Relaxed crystal structures

AuSiNS (I4/mmm), relaxed in r2SCAN+rVV10:
{"group": "I4/mmm", "cell": {"a": 3.574, "c": 17.622}, "sites": [["Au", "4e", 0, 0, 0.0835], ["Si", "4e", 0, 0, 0.2825], ["N", "4d", 0, 0.5, 0.25], ["S", "4e", 0, 0, 0.4066]]}

AuSiNS (Pbca), relaxed in r2SCAN+rVV10:
{"group": "Pbca", "cell": {"a": 17.687, "b": 5.65, "c": 5.142}, "sites": [["Au", "8c", 0.5015, 0.6826, 0.3188], ["Si", "8c", 0.2843, 0.393, 0.2729], ["N", "8c", 0.2639, 0.3748, 0.6105], ["S", "8c", 0.3962, 0.4733, 0.1399]]}

AuSiNS (Pca21), relaxed in r2SCAN+rVV10:
{"group": "Pca2_1", "cell": {"a": 5.581, "b": 44.684, "c": 4.934}, "sites": [["Si", "4a", 0.4048, 0.0145, 0.273], ["Si", "4a", 0.5953, 0.1288, 0.3654], ["Si", "4a", 0.0953, 0.1578, 0.3654], ["Si", "4a", 0.9028, 0.2721, 0.2715], ["Si", "4a", 0.4003, 0.3012, 0.2664], ["N", "4a", 0.3725, 0.0075, 0.6172], ["N", "4a", 0.6275, 0.1358, 1.0212], ["N", "4a", 0.1274, 0.1508, 1.0212], ["N", "4a", 0.8743, 0.279, 0.6174], ["N", "4a", 0.3755, 0.2939, 0.6108], ["S", "4a", 0.5636, 0.0565, 0.1757], ["S", "4a", 0.4364, 0.0867, 0.4626], ["S", "4a", 0.9369, 0.1999, 0.4632], ["S", "4a", 0.063, 0.2301, 0.176], ["S", "4a", 0.5333, 0.3441, 0.1549], ["Au", "4a", 0.622, 0.3906, 0.4333], ["Au", "4a", 0.1298, 0.3898, 0.4201], ["Au", "4a", 0.6258, 0.4441, 0.7451], ["Au", "4a", 0.1286, 0.445, 0.748], ["Au", "4a", 0.624, 0.4991, 0.0713]]}

AuSiNS (P21), relaxed in r2SCAN+rVV10:
{"group": "P2_1", "cell": {"a": 5.975, "b": 4.72, "c": 8.835, "beta": 99.73}, "sites": [["Si", "2a", 0.8949, 0.015, 0.075], ["Si", "2a", 0.3902, 0.9921, 0.0656], ["N", "2a", 0.6268, 0.1641, 0.0218], ["N", "2a", 0.1287, 0.1706, 0.005], ["S", "2a", 0.9595, 0.1263, 0.3245], ["S", "2a", 0.4516, 0.8898, 0.3112], ["Au", "2a", 0.7073, 0.5116, 0.3232], ["Au", "2a", 0.2081, 0.5092, 0.3227]]}

AuSiNS (Pc), relaxed in r2SCAN+rVV10:
{"group": "Pc", "cell": {"a": 46.147, "b": 5.547, "c": 4.915, "beta": 90.01}, "sites": [["Si", "2a", 0.0142, 0.1477, 0.273], ["Si", "2a", 0.0964, 0.1497, 0.2772], ["Si", "2a", 0.1249, 0.6529, 0.2815], ["Si", "2a", 0.2358, 0.8461, 0.3761], ["Si", "2a", 0.2643, 0.348, 0.38], ["Si", "2a", 0.9857, 0.6477, 0.273], ["Si", "2a", 0.9035, 0.6497, 0.277], ["Si", "2a", 0.875, 0.153, 0.2812], ["Si", "2a", 0.7641, 0.346, 0.376], ["Si", "2a", 0.7356, 0.8478, 0.3799], ["N", "2a", 0.0069, 0.1276, 0.6183], ["N", "2a", 0.1036, 0.1264, 0.6216], ["N", "2a", 0.1178, 0.6246, 0.6271], ["N", "2a", 0.2429, 0.8771, 0.0312], ["N", "2a", 0.2568, 0.3753, 0.0356], ["N", "2a", 0.993, 0.6276, 0.6182], ["N", "2a", 0.8963, 0.6264, 0.6213], ["N", "2a", 0.8821, 0.1246, 0.6268], ["N", "2a", 0.757, 0.3772, 0.0311], ["N", "2a", 0.7431, 0.8754, 0.0354], ["S", "2a", 0.0553, 0.2813, 0.1505], ["S", "2a", 0.1656, 0.8126, 0.184], ["S", "2a", 0.1949, 0.6874, 0.472], ["S", "2a", 0.307, 0.2374, 0.4857], ["S", "2a", 0.3708, 0.251, 0.7908], ["S", "2a", 0.9446, 0.7814, 0.1503], ["S", "2a", 0.8343, 0.3126, 0.1838], ["S", "2a", 0.805, 0.1873, 0.4719], ["S", "2a", 0.693, 0.7355, 0.4841], ["S", "2a", 0.6285, 0.7609, 0.796], ["Au", "2a", 0.3402, 0.3334, 0.1485], ["Au", "2a", 0.6599, 0.8388, 0.1483], ["Au", "2a", 0.4193, 0.3777, -0.1294], ["Au", "2a", 0.4184, 0.8788, -0.1389], ["Au", "2a", 0.4718, 0.3761, 0.5249], ["Au", "2a", 0.4731, 0.8759, 0.5259], ["Au", "2a", 0.526, 0.6232, 0.7085], ["Au", "2a", 0.527, 1.124, 0.7059], ["Au", "2a", 0.5801, 0.3771, -0.0952], ["Au", "2a", 0.5801, 0.8753, -0.0871]]}

AuSiNS (P21/c), relaxed in r2SCAN+rVV10:
{"group": "P2_1/c", "cell": {"a": 8.901, "b": 5.252, "c": 5.778, "beta": 93.85}, "sites": [["Si", "4e", 0.0771, 0.1161, 0.1571], ["N", "4e", 0.0196, 0.1763, 0.8639], ["S", "4e", 0.3193, 0.0944, 0.2033], ["Au", "4e", 0.3305, 0.7418, 0.9615]]}

SiNH (P21/c), no spin, relaxed in r2SCAN+rVV10:
{"group": "P2_1/c", "cell": {"a": 4.974, "b": 5.147, "c": 5.564, "beta": 101.19}, "sites": [["Si", "4e", 0.1505, 0.0958, 0.1844], ["N", "4e", 0.056, 0.1815, 0.877], ["H", "4e", 0.4437, 0.032, 0.2683]]}

SiNH (Pmn21), no spin, relaxed in r2SCAN+rVV10:
{"group": "Pmn2_1", "cell": {"a": 2.884, "b": 4.711, "c": 4.811}, "sites": [["Si", "2a", 0, 0.1254, 0], ["N", "2a", 0, 0.9769, 0.6704], ["H", "2a", 0, 0.4388, 0.9702]]}

AuSiNS (C2/c), relaxed in r2SCAN+rVV10:
{"group": "C2/c", "cell": {"a": 19.298, "b": 5.237, "c": 5.788, "beta": 112.86}, "sites": [["Si", "8f", 0.2886, 0.3659, 0.1991], ["N", "8f", 0.2595, 0.4275, 0.8751], ["S", "8f", 0.4094, 0.3463, 0.3762], ["Au", "8f", 0.4162, 0.9936, 0.1407]]}

AuSiNS (P21/c), relaxed in r2SCAN+rVV10:
{"group": "P2_1/c", "cell": {"a": 9.227, "b": 5.291, "c": 11.353, "beta": 74.55}, "sites": [["Si", "4e", 0.0775, 0.1565, 0.0424], ["Si", "4e", 0.0651, 0.6608, 0.1834], ["N", "4e", 0.025, 0.8341, 0.0671], ["N", "4e", 0.0223, 0.3295, 0.1801], ["S", "4e", 0.312, 0.2459, -0.0218], ["S", "4e", 0.3055, 0.7336, 0.1431], ["Au", "4e", 0.3544, 0.4956, 0.3003], ["Au", "4e", 0.3067, -0.0043, 0.3105]]}

AuSiNS (P4/nnc), relaxed in r2SCAN+rVV10:
{"group": "P4/nnc", "origin": 2, "cell": {"a": 7.779, "c": 17.944}, "sites": [["Si", "16k", 0.986, 0.1305, 0.0394], ["N", "16k", 0.1582, -0.0037, 0.0115], ["S", "16k", 0.974, 0.1076, 0.1594], ["Au", "16k", 0.0255, 0.8129, 0.1672]]}

AuSiNS (Pccn), relaxed in r2SCAN+rVV10:
{"group": "Pccn", "cell": {"a": 17.781, "b": 5.237, "c": 5.788}, "sites": [["Si", "8e", 0.0385, 0.1159, 0.1491], ["N", "8e", 0.0095, 0.1775, 0.8627], ["S", "8e", 0.1594, 0.0963, 0.1701], ["Au", "8e", 0.1662, 0.7439, 0.9254]]}

AuSiNS (C2/c), relaxed in r2SCAN:
{"group": "C2/c", "cell": {"a": 19.484, "b": 5.282, "c": 5.788, "beta": 112.47}, "sites": [["Si", "8f", 0.288, 0.3659, 0.1981], ["N", "8f", 0.2599, 0.4251, 0.874], ["S", "8f", 0.4075, 0.3432, 0.3741], ["Au", "8f", 0.4153, 0.9941, 0.1395]]}

AuSiNS (Pna21), relaxed in r2SCAN+rVV10:
{"group": "Pna2_1", "cell": {"a": 28.152, "b": 6.218, "c": 4.782}, "sites": [["Au", "4a", 0.1665, 0.0449, 0.0012], ["Au", "4a", 0.1683, 0.5159, 0.4338], ["Au", "4a", 0.2484, 0.0488, 0.5], ["Si", "4a", 0.0303, 0.5094, 0.7509], ["Si", "4a", 0.0299, 0.9913, 0.7492], ["Si", "4a", 0.0578, 0.7498, 0.2462], ["N", "4a", 0.0256, 0.5358, 0.1093], ["N", "4a", 0.0262, 0.9646, 0.1081], ["N", "4a", 0.0497, 0.7508, 0.6036], ["S", "4a", 0.0777, 0.2495, 0.6491], ["S", "4a", 0.1294, 0.7242, 0.1067], ["S", "4a", 0.2079, 0.3032, 0.7522]]}
